Relaxed structures from a DFT study of the 180° domain wall on (11-20) in wurtzite LiI

They can include metastable forms and reference structures, such as a clean host or a free molecule. Learned potentials proposed many of the starting structures, and made any amorphous part.

The unit cell (LiI), relaxed in r2SCAN+rVV10:
{"group": "P6_3mc", "cell": {"a": 4.503, "c": 7.313}, "sites": [["I", "2b", "1/3", "2/3", 0.4384], ["Li", "2b", "1/3", "2/3", 0.0616]]}

The unit cell (LiI), relaxed in LDA:
{"group": "P6_3mc", "cell": {"a": 4.4, "c": 7.138}, "sites": [["I", "2b", "1/3", "2/3", 0.4386], ["Li", "2b", "1/3", "2/3", 0.0614]]}

The unit cell (LiI), relaxed in HSE06:
{"group": "P6_3mc", "cell": {"a": 4.541, "c": 7.361}, "sites": [["I", "2b", "1/3", "2/3", 0.4387], ["Li", "2b", "1/3", "2/3", 0.0613]]}

The unit cell (LiI), relaxed in r2SCAN:
{"group": "P6_3mc", "cell": {"a": 4.545, "c": 7.374}, "sites": [["I", "2b", "1/3", "2/3", 0.4386], ["Li", "2b", "1/3", "2/3", 0.0614]]}

The unit cell (LiI), relaxed in PBEsol:
{"group": "P6_3mc", "cell": {"a": 4.495, "c": 7.26}, "sites": [["I", "2b", "1/3", "2/3", 0.4391], ["Li", "2b", "1/3", "2/3", 0.0609]]}
